Relaxed structures from a DFT study of Ru(CH3NC(CH3)NCH2) adsorbed on Ru(0001)

They can include metastable forms and reference structures, such as a clean host or a free molecule. Learned potentials proposed many of the starting structures, and made any amorphous part.

A slab (C4H8N2Ru65), relaxed in rev-vdW-DF2 with the first 32 atoms held:
79
Lattice="10.8425 0 0 -5.4212 9.3898 0 0 0 25" pbc="T T F"
Ru 0 1.565 6
Ru 2.711 1.565 6
Ru 5.421 1.565 6
Ru 8.132 1.565 6
Ru -1.355 3.912 6
Ru 1.355 3.912 6
Ru 4.066 3.912 6
Ru 6.777 3.912 6
Ru -2.711 6.26 6
Ru 0 6.26 6
Ru 2.711 6.26 6
Ru 5.421 6.26 6
Ru -4.066 8.607 6
Ru -1.355 8.607 6
Ru 1.355 8.607 6
Ru 4.066 8.607 6
Ru 1.355 0.783 8.138
Ru 4.066 0.783 8.138
Ru 6.777 0.783 8.138
Ru 9.487 0.783 8.138
Ru 0 3.13 8.138
Ru 2.711 3.13 8.138
Ru 5.421 3.13 8.138
Ru 8.132 3.13 8.138
Ru -1.355 5.477 8.138
Ru 1.355 5.477 8.138
Ru 4.066 5.477 8.138
Ru 6.777 5.477 8.138
Ru -2.711 7.825 8.138
Ru 0 7.825 8.138
Ru 2.711 7.825 8.138
Ru 5.421 7.825 8.138
Ru -1.363 3.919 10.247
Ru 4.084 3.92 10.25
Ru -0.005 1.562 10.252
Ru 2.72 1.569 10.256
Ru 5.424 1.555 10.265
Ru 8.133 1.561 10.269
Ru 1.365 3.908 10.271
Ru 6.786 3.899 10.261
Ru 0.01 6.247 10.276
Ru 2.714 6.249 10.271
Ru -2.709 6.258 10.281
Ru 5.431 6.272 10.279
Ru -4.071 8.61 10.271
Ru -1.345 8.594 10.278
Ru 1.359 8.595 10.277
Ru 4.071 8.595 10.252
Ru 4.108 0.781 12.33
Ru 6.777 0.771 12.327
Ru 9.45 0.776 12.326
Ru 5.414 3.125 12.327
Ru 8.145 3.124 12.333
Ru 6.773 5.417 12.321
Ru -1.354 5.472 12.333
Ru 4.087 5.487 12.337
Ru 0.03 7.798 12.342
Ru 2.712 7.801 12.335
Ru 1.353 0.814 12.407
Ru -0.164 3.062 12.351
Ru 2.875 3.074 12.361
Ru 1.368 5.574 12.409
Ru -2.713 7.814 12.359
Ru 5.458 7.823 12.406
Ru 1.34 3.543 14.049
C -4.192 8.195 14.196
H -3.112 7.763 14.286
N 1.266 0.232 14.368
H 6.102 7.617 14.959
C 1.249 0.876 15.534
N 1.269 2.225 15.578
H 1.16 3.983 16.707
H -3.961 8.439 16.668
C 1.202 0.1 16.825
C 1.21 2.895 16.875
H 0.193 0.143 17.267
H 0.315 2.61 17.452
H 2.108 2.701 17.487
H 1.902 0.52 17.558

A slab (C4H8N2Ru65), relaxed in rev-vdW-DF2 with the first 32 atoms held:
79
Lattice="10.8425 0 0 -5.4212 9.3898 0 0 0 25" pbc="T T F"
Ru 0 1.565 6
Ru 2.711 1.565 6
Ru 5.421 1.565 6
Ru 8.132 1.565 6
Ru -1.355 3.912 6
Ru 1.355 3.912 6
Ru 4.066 3.912 6
Ru 6.777 3.912 6
Ru -2.711 6.26 6
Ru 0 6.26 6
Ru 2.711 6.26 6
Ru 5.421 6.26 6
Ru -4.066 8.607 6
Ru -1.355 8.607 6
Ru 1.355 8.607 6
Ru 4.066 8.607 6
Ru 1.355 0.783 8.138
Ru 4.066 0.783 8.138
Ru 6.777 0.783 8.138
Ru 9.487 0.783 8.138
Ru 0 3.13 8.138
Ru 2.711 3.13 8.138
Ru 5.421 3.13 8.138
Ru 8.132 3.13 8.138
Ru -1.355 5.477 8.138
Ru 1.355 5.477 8.138
Ru 4.066 5.477 8.138
Ru 6.777 5.477 8.138
Ru -2.711 7.825 8.138
Ru 0 7.825 8.138
Ru 2.711 7.825 8.138
Ru 5.421 7.825 8.138
Ru 8.131 1.549 10.27
Ru 0.006 1.565 10.269
Ru 2.705 1.564 10.266
Ru 5.427 1.568 10.271
Ru -1.355 3.904 10.255
Ru 1.359 3.908 10.265
Ru 4.071 3.91 10.274
Ru 6.782 3.91 10.269
Ru -2.706 6.258 10.288
Ru -0.005 6.262 10.27
Ru 2.714 6.258 10.266
Ru 5.439 6.253 10.259
Ru -4.065 8.613 10.252
Ru -1.347 8.596 10.259
Ru 1.35 8.605 10.256
Ru 4.065 8.604 10.266
Ru 1.36 0.793 12.333
Ru 4.064 0.785 12.33
Ru 6.76 0.789 12.324
Ru 9.504 0.815 12.321
Ru 2.706 3.124 12.327
Ru 5.419 3.105 12.324
Ru 8.144 3.077 12.318
Ru -0.009 3.152 12.339
Ru 1.332 5.452 12.328
Ru 4.078 5.459 12.338
Ru -1.236 5.408 12.406
Ru 6.701 5.39 12.432
Ru -0.015 7.818 12.362
Ru 2.728 7.819 12.364
Ru 5.41 7.811 12.354
Ru -2.708 8.01 12.39
Ru -2.53 6.457 14.104
N 4.719 7.042 14.18
C 3.418 7.661 14.397
N 6.461 5.514 14.596
H 3.537 8.664 14.837
H 7.752 3.895 14.986
C 5.259 6.116 14.967
H 2.721 7.046 14.983
H 6.039 3.531 15.282
C 6.816 4.311 15.384
H 4.148 4.722 16.184
C 4.604 5.723 16.259
H 6.965 4.548 16.45
H 3.822 6.438 16.529
H 5.343 5.69 17.072

A slab (C4H8N2Ru65), relaxed in rev-vdW-DF2 with the first 32 atoms held:
79
Lattice="10.8425 0 0 -5.4212 9.3898 0 0 0 25" pbc="T T F"
Ru 0 1.565 6
Ru 2.711 1.565 6
Ru 5.421 1.565 6
Ru 8.132 1.565 6
Ru -1.355 3.912 6
Ru 1.355 3.912 6
Ru 4.066 3.912 6
Ru 6.777 3.912 6
Ru -2.711 6.26 6
Ru 0 6.26 6
Ru 2.711 6.26 6
Ru 5.421 6.26 6
Ru -4.066 8.607 6
Ru -1.355 8.607 6
Ru 1.355 8.607 6
Ru 4.066 8.607 6
Ru 1.355 0.783 8.138
Ru 4.066 0.783 8.138
Ru 6.777 0.783 8.138
Ru 9.487 0.783 8.138
Ru 0 3.13 8.138
Ru 2.711 3.13 8.138
Ru 5.421 3.13 8.138
Ru 8.132 3.13 8.138
Ru -1.355 5.477 8.138
Ru 1.355 5.477 8.138
Ru 4.066 5.477 8.138
Ru 6.777 5.477 8.138
Ru -2.711 7.825 8.138
Ru 0 7.825 8.138
Ru 2.711 7.825 8.138
Ru 5.421 7.825 8.138
Ru -4.049 8.615 10.25
Ru 1.347 8.614 10.247
Ru 0.003 1.554 10.271
Ru 2.72 1.577 10.279
Ru 5.423 1.563 10.282
Ru 8.142 1.552 10.276
Ru -1.352 3.9 10.277
Ru 1.36 3.9 10.252
Ru 4.06 3.915 10.271
Ru 6.787 3.899 10.278
Ru -2.708 6.25 10.265
Ru 0.001 6.256 10.269
Ru 2.705 6.257 10.252
Ru 5.431 6.264 10.256
Ru -1.346 8.593 10.261
Ru 4.076 8.603 10.272
Ru 4.062 0.722 12.321
Ru 1.376 0.791 12.337
Ru 6.778 0.777 12.334
Ru 0.001 3.105 12.335
Ru 8.161 3.104 12.342
Ru -1.356 5.466 12.327
Ru 1.318 5.471 12.326
Ru 6.818 5.476 12.33
Ru -2.718 7.82 12.327
Ru 0.012 7.819 12.333
Ru 9.499 0.879 12.409
Ru 2.746 3.128 12.406
Ru 5.418 3.119 12.359
Ru 4.064 5.509 12.406
Ru 2.546 7.757 12.351
Ru 5.585 7.768 12.361
Ru 4.05 8.238 14.049
C 3.935 3.501 14.196
H 5.016 3.071 14.286
N 3.97 4.927 14.368
H 3.388 2.922 14.959
C 3.938 5.571 15.533
N 3.958 6.92 15.577
H 4.151 3.748 16.672
H 3.823 8.679 16.703
C 3.87 4.794 16.822
C 3.874 7.591 16.873
H 2.849 4.819 17.237
H 2.969 7.304 17.434
H 4.761 7.4 17.501
H 4.543 5.225 17.575

A slab (C4H8N2Ru65), relaxed in rev-vdW-DF2 with the first 32 atoms held:
79
Lattice="10.8425 0 0 -5.4212 9.3898 0 0 0 25" pbc="T T F"
Ru 0 1.565 6
Ru 2.711 1.565 6
Ru 5.421 1.565 6
Ru 8.132 1.565 6
Ru -1.355 3.912 6
Ru 1.355 3.912 6
Ru 4.066 3.912 6
Ru 6.777 3.912 6
Ru -2.711 6.26 6
Ru 0 6.26 6
Ru 2.711 6.26 6
Ru 5.421 6.26 6
Ru -4.066 8.607 6
Ru -1.355 8.607 6
Ru 1.355 8.607 6
Ru 4.066 8.607 6
Ru 1.355 0.783 8.138
Ru 4.066 0.783 8.138
Ru 6.777 0.783 8.138
Ru 9.487 0.783 8.138
Ru 0 3.13 8.138
Ru 2.711 3.13 8.138
Ru 5.421 3.13 8.138
Ru 8.132 3.13 8.138
Ru -1.355 5.477 8.138
Ru 1.355 5.477 8.138
Ru 4.066 5.477 8.138
Ru 6.777 5.477 8.138
Ru -2.711 7.825 8.138
Ru 0 7.825 8.138
Ru 2.711 7.825 8.138
Ru 5.421 7.825 8.138
Ru 6.779 3.91 10.25
Ru 0.009 1.557 10.265
Ru 2.711 1.55 10.279
Ru 5.427 1.568 10.267
Ru 8.14 1.562 10.269
Ru -1.359 3.912 10.266
Ru 1.369 3.91 10.265
Ru 4.068 3.903 10.258
Ru -2.711 6.254 10.258
Ru 0.003 6.264 10.263
Ru 2.722 6.256 10.276
Ru 5.421 6.258 10.268
Ru -4.065 8.613 10.272
Ru -1.341 8.616 10.274
Ru 1.348 8.603 10.253
Ru 4.069 8.616 10.262
Ru 1.348 0.809 12.331
Ru 4.09 0.81 12.33
Ru 6.783 0.775 12.33
Ru 9.483 0.819 12.338
Ru 0.003 3.131 12.332
Ru 2.702 3.105 12.34
Ru 8.14 3.124 12.325
Ru 5.421 3.153 12.33
Ru -1.318 5.454 12.323
Ru -2.692 7.797 12.344
Ru 0.005 7.824 12.337
Ru 1.229 5.393 12.386
Ru 4.169 5.384 12.387
Ru 6.816 5.519 12.401
Ru 5.405 7.833 12.42
Ru 2.694 7.992 12.366
Ru 2.828 6.361 14.031
C -3.647 6.799 14.18
H -2.873 7.672 14.253
N 5.867 7.277 14.405
H -3.263 6.064 14.906
N 3.928 6.891 15.646
C 5.259 7.054 15.575
H -3.738 7.327 16.671
H 2.184 6.738 16.787
C 6.089 6.951 16.831
C 3.263 6.878 16.946
H 6.149 5.907 17.182
H 3.397 7.834 17.48
H 3.616 6.057 17.591
H 5.629 7.54 17.637
